Relaxed point defects in Zr4SnGe3Ni4 (P-43m)

Each is one defect in a periodic cell, named by the atoms that it adds and removes. Nearby atoms may have rearranged, and its site needn't be the most stable one. Unless it was free, the lattice is the bulk crystal's, which may come from another functional.

One Zr vacancy (Ge12Ni16Sn4Zr15, charge +1, atomic moments summing to 2.6 μB), loosely relaxed in r2SCAN+rVV10:
47
Lattice="5.9076 -5.9076 -5.9076 5.9076 5.9076 -5.9076 5.9076 -5.9076 5.9076" pbc="T T T"
Ni 13.283 -1.478 -7.348
Ni 10.344 1.467 -7.349
Zr 8.841 -2.969 -5.963
Ge 8.887 -5.898 -5.903
Ge 11.814 -2.956 -5.909
Zr 14.781 -2.972 -5.88
Ge 5.922 -2.923 -5.903
Ge 8.853 -0.005 -5.909
Zr 11.806 -0.006 -5.909
Zr 8.842 2.964 -5.884
Ni 7.238 -4.56 -4.589
Ni 4.585 4.574 -4.58
Ni 10.339 -1.483 -4.465
Ni 13.253 -4.439 -4.444
Ni 7.386 1.433 -4.436
Zr 8.839 -5.957 -2.98
Ge 11.811 -5.912 -2.955
Zr 14.783 -5.882 -2.979
Zr 5.856 -2.968 -2.983
Sn 8.819 -3.005 -3.002
Ge 5.911 -0.006 -2.969
Zr 5.937 2.964 -2.98
Ge 5.921 -5.897 -2.948
Zr 11.792 -2.949 -2.934
Zr 8.883 -0.029 -2.932
Ge 11.821 -0.014 -2.948
Ni 13.283 -7.335 -1.477
Ni 10.335 -4.48 -1.485
Ni 7.351 -1.487 -1.483
Ni 4.474 1.468 -1.475
Ni 10.509 -10.478 -1.301
Ni 1.346 -1.338 -1.326
Ge 8.86 -5.913 -0.009
Zr 11.813 -5.894 -0.006
Ge 5.91 -2.959 -0.007
Zr 8.881 -2.949 -0.029
Ge 11.815 -2.95 -0.009
Zr 5.912 -0.006 -0.01
Ge 8.861 -0.011 -0.005
Ni 7.375 -4.443 1.435
Ni 10.342 -7.337 1.461
Ni 4.471 -1.48 1.461
Sn 8.903 -2.912 2.908
Sn 8.819 -8.82 2.992
Zr 8.848 -5.883 2.965
Sn 3 -3.001 2.998
Zr 5.938 -2.972 2.967

One Zr vacancy (Ge12Ni16Sn4Zr15, charge -1, atomic moments summing to 2.5 μB), relaxed in r2SCAN+rVV10:
47
Lattice="5.9076 -5.9076 -5.9076 5.9076 5.9076 -5.9076 5.9076 -5.9076 5.9076" pbc="T T T"
Zr 8.887 0.011 -8.882
Ge 11.816 -0.004 -8.867
Ni 7.38 -1.429 -7.377
Ni 10.353 -4.438 -7.343
Ni 13.284 -1.471 -7.344
Ge 8.835 -5.888 -5.889
Ge 11.815 -2.955 -5.911
Zr 8.84 -2.94 -5.896
Zr 5.937 -0.003 -5.909
Ge 8.892 0.02 -5.935
Ni 13.277 -4.467 -4.468
Ni 10.361 -1.445 -4.468
Ni 7.376 1.467 -4.48
Ni 10.349 -7.336 -4.446
Ni 7.263 -4.422 -4.419
Ni 4.557 -1.493 -4.416
Ge 11.815 -5.904 -2.959
Sn 3.04 -2.957 -2.959
Sn 8.778 -2.955 -2.959
Zr 11.818 -2.955 -2.958
Ge 5.91 0.002 -2.957
Zr 8.839 -0.018 -2.976
Ge 11.816 -0.007 -2.96
Zr 5.91 2.953 -2.958
Sn 8.861 2.952 -2.959
Zr 8.839 -5.894 -2.94
Zr 2.98 -0.015 -2.941
Ni 4.555 -4.42 -1.499
Ni 7.262 -1.491 -1.499
Ni 10.348 1.424 -1.47
Ni 10.361 -4.466 -1.448
Ni 1.462 -1.445 -1.449
Zr 8.885 -8.878 0.009
Ge 11.817 -8.866 -0.026
Zr 5.937 -5.908 -0.009
Ge 8.893 -5.932 0.02
Ge 5.909 -2.954 0.017
Zr 8.839 -2.971 -0.022
Ge 11.815 -2.956 -0.006
Zr 2.978 -2.94 -0.019
Zr 5.883 -0.002 -0.007
Ge 8.837 -0.021 -0.025
Zr 11.79 -0.003 -0.004
Ni 10.352 -1.472 1.426
Ni 7.38 -4.482 1.461
Zr 5.91 -2.956 2.95
Sn 8.864 -2.956 2.948

One Zr vacancy (Ge12Ni16Sn4Zr15, charge -3, atomic moments summing to 0.8 μB), loosely relaxed in r2SCAN+rVV10:
47
Lattice="5.9076 -5.9076 -5.9076 5.9076 5.9076 -5.9076 5.9076 -5.9076 5.9076" pbc="T T T"
Zr 11.817 -2.942 -8.869
Zr 8.895 0.017 -8.86
Ni 10.368 -4.439 -7.362
Ni 13.272 -1.465 -7.357
Zr 8.841 -2.958 -5.902
Ge 11.816 -2.955 -5.913
Zr 5.918 -0.006 -5.913
Ge 8.879 0.005 -5.914
Ge 5.911 -2.958 -5.832
Ni 7.379 -4.512 -4.51
Ni 13.281 -4.455 -4.459
Ni 10.361 -1.46 -4.454
Ni 7.364 1.467 -4.47
Ni 10.368 -7.354 -4.443
Zr 8.839 -5.898 -2.962
Ge 11.819 -5.904 -2.958
Ge 5.91 -5.827 -2.963
Sn 3.117 -2.957 -2.96
Sn 8.719 -2.958 -2.963
Zr 11.824 -2.957 -2.961
Zr 2.979 -0.017 -2.959
Ge 5.908 -0.04 -2.963
Zr 8.835 -0.021 -2.965
Ge 11.812 -0.012 -2.957
Sn 8.86 2.947 -2.959
Zr 11.817 -8.866 -2.935
Ni 13.28 -7.344 -1.466
Ni 10.362 -4.45 -1.465
Ni 7.291 -1.457 -1.455
Ni 13.276 -1.463 -1.466
Ni 10.352 1.429 -1.463
Ni 4.493 -4.477 -1.42
Zr 8.89 -8.857 0.009
Zr 5.927 -5.913 -0.008
Ge 8.876 -5.913 -0.001
Ge 5.908 -2.957 -0.001
Zr 8.841 -2.971 -0.025
Ge 11.814 -2.955 -0.008
Zr 2.976 -2.947 -0.022
Ge 2.944 -0.003 -0.005
Zr 5.884 0.003 -0.004
Ge 8.839 -0.012 -0.012
Ni 10.373 -7.31 1.413
Ni 10.358 -1.466 1.433
Ni 7.362 -4.468 1.464
Sn 8.863 -2.952 2.945
Zr 5.907 -5.907 5.906

One Zr vacancy (Ge12Ni16Sn4Zr15, charge +3, atomic moments summing to 2.6 μB), loosely relaxed in r2SCAN+rVV10:
47
Lattice="5.9076 -5.9076 -5.9076 5.9076 5.9076 -5.9076 5.9076 -5.9076 5.9076" pbc="T T T"
Zr 11.862 -2.92 -8.892
Zr 8.884 0.032 -8.879
Ni 13.286 -1.473 -7.348
Ni 10.317 1.488 -7.346
Zr 8.856 -2.981 -5.971
Ge 11.816 -2.953 -5.914
Zr 14.785 -2.984 -5.881
Ge 5.936 -2.906 -5.875
Ge 8.848 0 -5.91
Zr 11.804 0.002 -5.915
Ni 4.699 4.687 -4.694
Ni 7.185 -4.626 -4.627
Ni 10.324 -1.478 -4.47
Ni 13.257 -4.437 -4.44
Ni 7.38 1.44 -4.439
Zr 8.842 -5.942 -2.983
Ge 11.814 -5.914 -2.955
Zr 5.838 -2.965 -2.958
Sn 8.794 -3.001 -3.017
Zr 11.749 -2.951 -2.954
Ge 5.909 0.003 -2.971
Ge 11.84 -0.04 -3.018
Sn 8.913 -8.904 -2.905
Ge 5.916 -5.878 -2.901
Sn 14.701 -2.908 -2.909
Zr 2.944 0.034 -2.931
Zr 8.882 -0.017 -2.935
Ni 13.287 -7.352 -1.486
Ni 10.328 -4.475 -1.486
Ni 7.348 -1.473 -1.488
Ni 4.479 1.492 -1.503
Ni 13.081 -1.281 -1.275
Ni 10.685 1.123 -1.14
Zr 8.87 -2.942 -0.054
Ge 8.861 -5.911 -0.004
Zr 11.806 -5.905 -0.01
Ge 5.904 -2.954 -0.001
Ge 11.814 -2.996 -0.038
Zr 2.93 -2.921 0.048
Ge 2.994 0.007 -0.01
Zr 5.895 0.002 -0.009
Ge 8.799 -0.023 0.009
Ni 7.376 -4.435 1.44
Ni 10.33 -7.35 1.465
Ni 4.477 -1.482 1.479
Sn 8.917 -2.905 2.886
Zr 5.94 -2.992 2.974

One Sn vacancy (Ge12Ni16Sn3Zr16, charge -4), relaxed in r2SCAN+rVV10:
47
Lattice="5.9076 -5.9076 -5.9076 5.9076 5.9076 -5.9076 5.9076 -5.9076 5.9076" pbc="T T T"
Ge 11.814 -0.005 -8.894
Ni 10.349 -4.445 -7.345
Ni 7.374 -1.471 -7.342
Zr 11.776 -5.868 -5.874
Zr 14.768 -2.955 -5.914
Ge 11.824 -2.924 -5.926
Zr 5.945 -0.044 -5.875
Ge 8.884 0.001 -5.917
Ge 5.918 2.919 -5.901
Zr 8.86 2.951 -5.909
Zr 8.862 -2.96 -5.743
Ni 7.303 -4.505 -4.519
Ni 10.421 -1.415 -4.518
Ni 10.342 -7.328 -4.44
Ni 13.248 -4.441 -4.446
Ni 4.479 -1.469 -4.447
Ni 7.383 1.414 -4.438
Zr 14.769 -5.91 -2.958
Zr 8.862 -5.722 -2.961
Zr 6.079 -2.957 -2.959
Zr 11.648 -2.955 -2.959
Sn 14.77 -2.956 -2.96
Zr 8.863 -0.191 -2.957
Zr 5.912 2.951 -2.96
Sn 8.861 2.951 -2.959
Ge 11.817 -5.916 -2.936
Ge 5.906 0 -2.934
Ni 7.382 -7.327 -1.48
Ni 4.478 -4.444 -1.471
Ni 13.249 -1.47 -1.472
Ni 10.343 1.415 -1.477
Ni 10.421 -4.496 -1.4
Ni 7.303 -1.411 -1.399
Zr 8.861 -2.953 -0.174
Ge 11.804 -8.897 -0.015
Zr 5.945 -5.869 -0.044
Ge 8.883 -5.915 -0.003
Ge 5.895 -2.923 0.004
Ge 2.926 -0.005 -0.005
Ge 8.833 0.001 -0.007
Zr 11.776 -0.046 -0.044
Ni 7.374 -4.441 1.425
Ni 10.349 -1.469 1.428
Ge 5.907 -5.906 2.924
Zr 8.862 -5.91 2.947
Zr 5.907 -2.956 2.948
Sn 8.859 -2.956 2.949

One Ge vacancy (Ge11Ni16Sn4Zr16, charge -2), loosely relaxed in r2SCAN+rVV10:
47
Lattice="5.9076 -5.9076 -5.9076 5.9076 5.9076 -5.9076 5.9076 -5.9076 5.9076" pbc="T T T"
Zr 11.839 -2.923 -8.889
Ni 16.264 -4.456 -7.35
Ni 10.467 -4.386 -7.383
Ni 7.365 -1.46 -7.344
Zr 8.864 -2.977 -5.906
Ge 11.824 -2.945 -5.924
Ge 8.854 0.004 -5.913
Ni 13.283 -4.458 -4.471
Ni 10.363 -1.454 -4.48
Ni 7.358 1.461 -4.477
Ni 7.253 -4.371 -4.432
Ni 4.434 -1.421 -4.425
Zr 8.855 -5.903 -3.169
Ge 5.905 -5.882 -2.962
Ge 11.819 -5.934 -2.96
Zr 14.77 -5.906 -2.96
Sn 8.844 -2.954 -2.971
Zr 11.781 -2.989 -2.992
Sn 14.74 -2.944 -2.955
Ge 5.909 0.022 -2.959
Zr 8.864 0.005 -2.956
Ge 11.812 -0.024 -2.956
Zr 5.881 -2.915 -2.929
Sn 2.973 2.943 -2.946
Zr 2.955 -0.017 -2.749
Ni 7.386 -7.329 -1.49
Ni 10.338 -4.493 -1.495
Ni 13.155 -1.536 -1.483
Ni 4.454 -4.444 -1.441
Ni 7.379 -1.449 -1.446
Zr 8.863 -8.835 0
Ge 11.798 -8.848 0.006
Zr 5.918 -5.907 -0.008
Ge 8.858 -5.912 -0.005
Zr 11.807 -5.908 -0.004
Ge 5.921 -2.965 0.007
Zr 8.865 -2.985 -0.007
Ge 11.793 -2.966 -0.017
Zr 2.946 -2.927 -0.009
Zr 0.003 -0.002 0.001
Zr 5.923 -0.001 -0.004
Ge 8.87 -0.002 -0.003
Ni 10.351 -1.456 1.441
Ni 7.389 -4.494 1.482
Ni 4.564 -1.532 1.474
Sn 2.968 -2.959 2.946
Zr 5.945 -2.993 2.98

One Ge vacancy (Ge11Ni16Sn4Zr16, charge -4), relaxed in r2SCAN+rVV10:
47
Lattice="5.9076 -5.9076 -5.9076 5.9076 5.9076 -5.9076 5.9076 -5.9076 5.9076" pbc="T T T"
Zr 8.861 -0.001 -8.858
Ni 7.386 -1.482 -7.329
Zr 8.863 -3.113 -5.909
Ge 5.901 -2.951 -5.875
Ge 11.819 -2.949 -5.949
Zr 5.915 -0.001 -5.913
Ge 8.859 -0.001 -5.912
Zr 11.812 0 -5.913
Ni 13.258 -4.479 -4.481
Ni 10.342 -1.482 -4.49
Ni 7.383 1.481 -4.493
Ni 10.468 -7.428 -4.369
Ni 7.255 -4.385 -4.369
Zr 8.862 -5.905 -3.08
Zr 11.763 -3.015 -3.016
Sn 14.73 -2.96 -2.961
Sn 8.825 -2.947 -2.956
Ge 5.92 0.041 -2.975
Zr 8.861 0 -2.965
Ge 11.8 -0.043 -2.972
Sn 2.987 2.959 -2.962
Zr 5.958 3.011 -3.015
Ge 11.83 -5.95 -2.942
Ge 5.891 -5.866 -2.946
Zr 5.857 -2.894 -2.9
Zr 2.955 -0.006 -2.834
Ni 7.377 -7.336 -1.47
Ni 10.347 -4.476 -1.469
Ni 13.161 -1.526 -1.546
Ni 4.561 1.519 -1.546
Ni 4.433 -4.426 -1.426
Ni 7.351 -1.429 -1.436
Ni 10.377 1.431 -1.437
Zr 8.861 -8.86 -0.004
Ge 8.858 -5.909 -0.004
Ge 5.915 -2.961 0.031
Zr 8.862 -2.957 -0.005
Ge 11.809 -2.959 -0.042
Zr 2.953 -2.797 -0.007
Zr 0.109 -0.002 -0.004
Zr 5.799 0 -0.005
Ge 8.861 -0.001 -0.005
Ni 10.376 -1.434 1.429
Ni 10.348 -7.342 1.461
Ni 7.377 -4.48 1.463
Sn 2.986 -2.962 2.956
Zr 5.96 -3.012 3.007

One Ge vacancy (Ge11Ni16Sn4Zr16, charge -1, atomic moments summing to 1.9 μB), relaxed in r2SCAN+rVV10:
47
Lattice="5.9076 -5.9076 -5.9076 5.9076 5.9076 -5.9076 5.9076 -5.9076 5.9076" pbc="T T T"
Zr 8.861 0 -8.859
Ge 11.805 0.007 -8.858
Ni 7.375 -1.463 -7.344
Ni 10.352 1.462 -7.346
Zr 8.862 -3.019 -5.912
Ge 11.816 -2.951 -5.917
Zr 5.913 -0.001 -5.913
Ge 8.86 -0.001 -5.912
Zr 11.812 -0.001 -5.912
Ni 13.263 -4.47 -4.472
Ni 10.352 -1.463 -4.477
Ni 7.374 1.461 -4.479
Ni 10.444 -7.417 -4.393
Ni 7.281 -4.4 -4.395
Zr 8.862 -5.908 -3.005
Sn 8.854 -2.95 -2.956
Zr 11.798 -2.975 -2.979
Sn 14.761 -2.959 -2.961
Ge 5.915 0.007 -2.969
Zr 8.861 -0.001 -2.964
Ge 11.805 -0.009 -2.968
Sn 2.961 2.958 -2.961
Zr 5.928 2.975 -2.981
Ge 11.822 -5.916 -2.95
Zr 5.89 -2.934 -2.935
Zr 2.955 -0.002 -2.911
Ni 7.372 -7.346 -1.461
Ni 10.354 -4.469 -1.461
Ni 13.189 -1.51 -1.521
Ni 4.537 1.508 -1.523
Ni 7.356 -1.439 -1.443
Ni 10.37 1.44 -1.444
Zr 8.861 -8.86 -0.003
Ge 11.81 -8.859 0.002
Ge 8.86 -5.909 -0.004
Ge 5.909 -2.958 0.001
Zr 8.861 -2.957 -0.004
Ge 11.809 -2.958 -0.011
Zr 2.953 -2.891 -0.005
Zr 0.037 -0.001 -0.005
Zr 5.864 -0.001 -0.005
Ge 8.86 -0.001 -0.004
Ni 10.37 -1.442 1.436
Ni 10.356 -7.349 1.453
Ni 7.371 -4.471 1.455
Sn 2.961 -2.959 2.951
Zr 5.928 -2.977 2.974

One Ge vacancy (Ge11Ni16Sn4Zr16, charge -3, atomic moments summing to 0.6 μB), relaxed in r2SCAN+rVV10:
47
Lattice="5.9076 -5.9076 -5.9076 5.9076 5.9076 -5.9076 5.9076 -5.9076 5.9076" pbc="T T T"
Zr 8.862 -0.001 -8.862
Ni 10.47 -4.381 -7.421
Ni 7.373 -1.472 -7.337
Zr 8.863 -3.041 -5.91
Ge 5.895 -2.946 -5.887
Ge 11.823 -2.947 -5.936
Ge 8.856 0.001 -5.912
Ni 13.27 -4.47 -4.476
Ni 10.353 -1.472 -4.484
Ni 7.371 1.471 -4.485
Ni 7.254 -4.377 -4.398
Ni 4.436 -1.427 -4.434
Zr 8.862 -5.907 -3.124
Ge 5.899 -5.875 -2.951
Sn 8.833 -2.951 -2.958
Zr 11.772 -3.006 -3.004
Sn 14.739 -2.958 -2.96
Ge 5.915 0.032 -2.968
Zr 8.862 0 -2.96
Ge 11.807 -0.035 -2.967
Sn 2.979 2.954 -2.96
Zr 5.949 3.001 -3
Ge 11.824 -5.942 -2.949
Zr 5.866 -2.905 -2.913
Zr 2.953 -0.004 -2.792
Ni 7.381 -7.33 -1.48
Ni 10.342 -4.484 -1.481
Ni 13.161 -1.533 -1.518
Ni 4.444 -4.436 -1.432
Ni 7.363 -1.439 -1.44
Ni 10.367 1.439 -1.44
Zr 8.862 -8.846 -0.004
Zr 5.91 -5.908 -0.005
Ge 8.857 -5.909 -0.004
Zr 11.814 -5.908 -0.005
Ge 5.917 -2.963 0.019
Zr 8.862 -2.971 -0.005
Ge 11.804 -2.963 -0.031
Zr 2.952 -2.861 -0.007
Zr 0.058 -0.003 -0.005
Zr 5.857 -0.001 -0.004
Ge 8.863 -0.002 -0.005
Ni 10.366 -1.443 1.433
Ni 7.381 -4.487 1.474
Ni 4.563 -1.527 1.507
Sn 2.979 -2.958 2.952
Zr 5.949 -3.004 2.993

Zr in place of one Ni atom (Ge12Ni15Sn4Zr17, charge +2, atomic moments summing to 1.4 μB), loosely relaxed in r2SCAN+rVV10:
48
Lattice="5.9076 -5.9076 -5.9076 5.9076 5.9076 -5.9076 5.9076 -5.9076 5.9076" pbc="T T T"
Ni 10.444 -1.384 -10.331
Sn 8.891 -2.924 -8.818
Ge 11.34 -0.504 -8.36
Ni 10.363 -4.45 -7.343
Ni 7.372 -1.453 -7.345
Ge 8.82 -5.948 -5.86
Zr 11.808 -5.884 -5.909
Ge 14.78 -5.848 -5.899
Ge 11.779 -2.943 -5.908
Zr 5.93 -0.001 -5.914
Ge 8.881 -0.047 -5.922
Ge 5.964 2.928 -5.92
Zr 8.787 -3.041 -5.845
Ni 13.248 -4.416 -4.49
Ni 10.348 -1.469 -4.465
Ni 7.411 1.441 -4.495
Zr 6.794 -4.859 -3.995
Ge 11.866 -5.893 -2.951
Zr 14.662 -5.867 -3.003
Sn 14.763 -2.959 -3.012
Zr 11.794 -2.942 -2.972
Zr 8.877 -0.011 -2.963
Ge 5.923 0.089 -2.959
Zr 5.962 2.848 -3.002
Zr 11.838 -8.841 -2.929
Zr 9.11 -5.971 -2.885
Sn 8.806 -2.988 -2.916
Zr 2.979 0.013 -2.93
Zr 5.806 -2.591 -2.755
Ni 7.344 -7.319 -1.484
Ni 4.535 -4.477 -1.511
Ni 13.312 -1.508 -1.518
Ni 10.336 1.476 -1.511
Ni 10.424 -4.428 -1.413
Ni 7.433 -1.369 -1.372
Zr 11.763 -0.126 -0.296
Ge 11.778 -8.854 0.024
Zr 8.862 -8.816 -0.04
Ge 8.871 -5.857 0.013
Zr 3.017 -2.977 -0.05
Zr 8.924 -2.901 0.027
Zr 5.969 -5.863 0.113
Ge 5.974 -2.942 0.057
Ni 10.332 -7.287 1.423
Ni 4.523 -1.483 1.431
Ni 7.413 -4.41 1.476
Ge 5.911 -5.895 2.887
Sn 2.966 -2.957 2.912

Zr in place of one Ni atom (Ge12Ni15Sn4Zr17, charge +1, atomic moments summing to 0.7 μB), relaxed in r2SCAN+rVV10:
48
Lattice="5.9076 -5.9076 -5.9076 5.9076 5.9076 -5.9076 5.9076 -5.9076 5.9076" pbc="T T T"
Ni 10.439 -1.38 -10.335
Sn 8.889 -2.926 -8.82
Ge 11.34 -0.495 -8.371
Ni 10.359 -4.457 -7.343
Ni 7.373 -1.456 -7.346
Ge 8.816 -5.943 -5.852
Zr 11.805 -5.885 -5.911
Ge 14.77 -5.847 -5.906
Ge 5.871 -2.982 -5.856
Ge 11.783 -2.943 -5.909
Zr 5.937 -0.01 -5.909
Ge 8.882 -0.041 -5.925
Ge 5.964 2.94 -5.916
Zr 8.787 -3.031 -5.837
Ni 13.248 -4.415 -4.492
Ni 10.358 -1.466 -4.47
Ni 7.403 1.438 -4.494
Zr 6.838 -4.869 -3.977
Ge 11.876 -5.895 -2.952
Zr 14.667 -5.866 -3.005
Sn 14.761 -2.956 -3.008
Zr 11.794 -2.939 -2.968
Zr 8.871 -0.017 -2.977
Ge 5.915 0.079 -2.958
Zr 5.954 2.846 -2.997
Zr 11.834 -8.845 -2.921
Zr 9.13 -5.964 -2.866
Sn 8.806 -2.993 -2.915
Zr 2.976 0.012 -2.927
Zr 5.824 -2.607 -2.779
Ni 7.344 -7.311 -1.489
Ni 4.519 -4.478 -1.502
Ni 13.311 -1.498 -1.515
Ni 10.318 1.466 -1.525
Ni 10.439 -4.426 -1.4
Ni 7.428 -1.368 -1.377
Zr 11.747 -0.105 -0.298
Zr 8.863 -8.817 -0.043
Ge 8.876 -5.855 0.021
Zr 3.014 -2.969 -0.049
Ge 5.968 -2.941 0.05
Zr 8.925 -2.9 0.022
Zr 5.969 -5.857 0.102
Ni 10.329 -7.288 1.421
Ni 4.527 -1.482 1.428
Ni 7.409 -4.407 1.473
Ge 5.908 -5.894 2.881
Sn 2.96 -2.952 2.907

Ni in place of one Zr atom (Ge12Ni17Sn4Zr15, charge +4, atomic moments summing to 1.8 μB), loosely relaxed in r2SCAN+rVV10:
48
Lattice="5.9076 -5.9076 -5.9076 5.9076 5.9076 -5.9076 5.9076 -5.9076 5.9076" pbc="T T T"
Ni 10.488 -1.323 -10.437
Sn 8.918 -2.905 -8.905
Zr 11.868 -2.94 -8.83
Zr 8.868 0.036 -8.832
Ni 10.382 -4.434 -7.374
Ni 7.378 -1.431 -7.373
Zr 8.839 -2.975 -5.962
Ge 8.929 -5.905 -5.904
Ge 11.817 -2.956 -5.904
Ge 5.914 -2.897 -5.902
Ge 8.851 0.006 -5.907
Zr 11.811 -0.006 -5.896
Ni 7.171 -4.631 -4.642
Ni 10.331 -1.487 -4.465
Ni 10.383 -7.376 -4.432
Ni 13.28 -4.429 -4.432
Ni 4.442 -1.43 -4.437
Ni 7.377 1.455 -4.44
Zr 8.832 -5.953 -2.983
Ge 11.814 -5.909 -2.953
Zr 5.853 -2.975 -2.975
Sn 8.803 -3.005 -3.013
Zr 11.762 -2.963 -2.967
Ge 5.907 0.007 -2.963
Zr 8.846 -0.035 -2.967
Ge 11.804 -0.004 -3.014
Sn 8.915 -8.896 -2.902
Zr 11.864 -8.839 -2.941
Ge 5.912 -5.904 -2.889
Sn 2.914 -2.907 -2.901
Zr 2.979 0.035 -2.946
Ni 10.327 -4.478 -1.488
Ni 7.35 -1.487 -1.485
Ni 7.383 -7.376 -1.433
Ni 4.442 -4.434 -1.433
Ni 10.483 -10.433 -1.331
Ni 1.38 -1.322 -1.325
Ni 11.017 -0.822 -0.801
Zr 8.847 -2.964 -0.052
Zr 8.873 -8.837 0.048
Ge 8.861 -5.909 0
Zr 11.806 -5.897 -0.008
Ge 5.911 -2.956 0.003
Ge 11.813 -3.007 -0.002
Zr 5.92 -0.006 -0.003
Ge 8.805 -0.004 -0.01
Zr 2.985 -2.94 0.052
Ni 7.382 -4.431 1.462

Ni in place of one Zr atom (Ge12Ni17Sn4Zr15, charge -2), loosely relaxed in r2SCAN+rVV10:
48
Lattice="5.9076 -5.9076 -5.9076 5.9076 5.9076 -5.9076 5.9076 -5.9076 5.9076" pbc="T T T"
Sn 8.866 -2.942 -8.849
Ge 11.792 -0.021 -8.818
Ni 10.374 -4.434 -7.349
Ni 7.379 -1.436 -7.344
Ge 8.858 -5.908 -5.906
Zr 11.812 -5.901 -5.903
Zr 17.695 -5.895 -5.895
Zr 8.881 -2.964 -5.875
Zr 14.784 -2.988 -5.885
Ge 11.82 -2.93 -5.901
Zr 5.917 0.023 -5.875
Ge 8.867 0.02 -5.921
Ge 5.915 2.96 -5.902
Ni 7.411 -4.483 -4.496
Ni 7.37 1.478 -4.458
Ni 10.375 -7.346 -4.436
Ni 13.256 -4.443 -4.431
Ni 4.47 -1.465 -4.449
Ni 10.358 -1.441 -4.446
Ni 5.335 -3.726 -3.706
Zr 8.888 -5.87 -2.967
Zr 14.794 -5.883 -2.983
Zr 5.913 2.954 -2.954
Sn 8.867 -8.845 -2.942
Ge 11.825 -5.904 -2.932
Sn 2.987 -2.925 -2.946
Sn 8.697 -2.933 -2.935
Zr 11.787 -2.944 -2.94
Ge 5.923 -0.066 -2.94
Zr 2.988 0.013 -2.935
Zr 8.848 0.002 -2.946
Ni 4.466 -4.443 -1.458
Ni 7.377 -7.346 -1.432
Ni 10.357 -4.449 -1.443
Ni 1.46 -1.443 -1.438
Ni 7.379 -1.384 -1.395
Ge 5.923 -2.939 -0.059
Ge 11.767 -8.806 -0.021
Zr 5.907 -5.873 0.021
Ge 8.872 -5.916 0.021
Zr 2.989 -2.942 0.007
Zr 8.849 -2.95 -0.002
Ge 8.85 -0.009 -0.008
Ni 10.368 -1.477 1.446
Ni 7.372 -4.462 1.471
Ge 5.917 -5.907 2.964
Zr 5.92 -2.953 2.952
Ni 4.466 -4.46 4.442

Ni in place of one Zr atom (Ge12Ni17Sn4Zr15, charge +5, atomic moments summing to 2.7 μB), loosely relaxed in r2SCAN+rVV10:
48
Lattice="5.9076 -5.9076 -5.9076 5.9076 5.9076 -5.9076 5.9076 -5.9076 5.9076" pbc="T T T"
Ni 10.494 -1.314 -10.428
Sn 8.92 -2.897 -8.886
Zr 11.87 -2.947 -8.828
Zr 8.86 0.041 -8.831
Ge 11.79 -0.019 -8.777
Ni 10.38 -4.429 -7.362
Ni 7.385 -1.433 -7.362
Ge 14.728 -5.902 -5.91
Zr 8.824 -2.995 -5.938
Ge 11.814 -2.95 -5.898
Ge 8.857 0.004 -5.9
Zr 11.814 -0.003 -5.888
Ge 5.915 2.909 -5.9
Ni 7.04 -4.782 -4.777
Ni 10.331 -1.481 -4.457
Ni 10.38 -7.361 -4.429
Ni 13.279 -4.426 -4.43
Ni 4.454 -1.433 -4.429
Ni 7.379 1.461 -4.438
Zr 11.867 -8.836 -2.95
Zr 8.827 -5.925 -2.987
Zr 5.877 -2.997 -2.99
Sn 8.833 -2.973 -2.983
Zr 11.787 -2.968 -2.965
Zr 2.979 0.04 -2.954
Ge 5.913 0.004 -2.955
Zr 8.839 -0.001 -2.974
Sn 8.92 -8.873 -2.896
Ge 11.815 -5.904 -2.95
Sn 2.933 -2.9 -2.899
Ni 10.331 -4.473 -1.484
Ni 7.357 -1.481 -1.486
Ni 7.385 -7.361 -1.436
Ni 4.454 -4.429 -1.436
Ni 10.497 -10.425 -1.317
Ni 1.39 -1.314 -1.318
Ni 10.971 -0.871 -0.848
Ge 11.795 -8.794 -0.021
Ge 8.865 -5.904 0
Zr 11.811 -5.891 -0.003
Zr 8.847 -2.969 -0.028
Ge 5.918 -2.948 0
Ge 3.04 -0.019 -0.026
Zr 5.928 -0.003 0.001
Zr 8.863 -8.833 0.052
Zr 2.988 -2.947 0.053
Ni 7.385 -4.427 1.46
Ge 5.906 -5.901 2.91

Ni in place of one Zr atom (Ge12Ni17Sn4Zr15, charge -1, atomic moments summing to 2.8 μB), loosely relaxed in r2SCAN+rVV10:
48
Lattice="5.9076 -5.9076 -5.9076 5.9076 5.9076 -5.9076 5.9076 -5.9076 5.9076" pbc="T T T"
Ni 13.265 -1.464 -7.357
Ge 8.834 -5.896 -5.898
Ge 14.76 -5.901 -5.907
Ge 5.893 -2.97 -5.891
Zr 8.844 -2.951 -5.914
Ge 11.804 -2.966 -5.92
Zr 14.77 -2.958 -5.906
Ge 8.873 0.012 -5.929
Zr 11.817 -0.005 -5.916
Ni 10.348 -7.354 -4.456
Ni 13.268 -4.466 -4.469
Ni 10.348 -1.454 -4.462
Ni 7.359 1.451 -4.473
Ni 7.3 -4.442 -4.446
Ni 4.519 -1.499 -4.423
Ge 5.894 -5.866 -2.968
Zr 8.841 -5.911 -2.954
Ge 11.803 -5.912 -2.966
Zr 14.769 -5.907 -2.96
Sn 3.02 -2.964 -2.96
Ni 5.91 -3.014 -3.017
Sn 8.785 -2.963 -2.964
Zr 11.812 -2.96 -2.962
Zr 2.961 -0.022 -2.956
Ge 5.899 -0.045 -2.963
Zr 8.827 -0.021 -2.957
Ge 11.798 -0.013 -2.96
Sn 8.849 2.94 -2.959
Zr 5.902 2.954 -2.964
Ni 13.264 -7.354 -1.465
Ni 10.348 -4.461 -1.452
Ni 4.51 -4.432 -1.49
Ni 7.274 -1.505 -1.504
Ni 13.265 -1.458 -1.459
Ni 10.341 1.426 -1.461
Ni 4.445 1.451 -1.452
Ge 8.871 -5.923 0.01
Zr 11.816 -5.918 -0.003
Zr 2.956 -2.951 -0.018
Ge 5.896 -2.964 -0.024
Zr 8.826 -2.957 -0.019
Ge 11.797 -2.962 -0.006
Zr 5.895 -0.02 -0.019
Zr 11.799 -0.011 -0.011
Ni 10.343 -1.461 1.431
Ni 7.361 -4.476 1.453
Sn 8.855 -2.961 2.941
Zr 5.896 -2.961 2.953
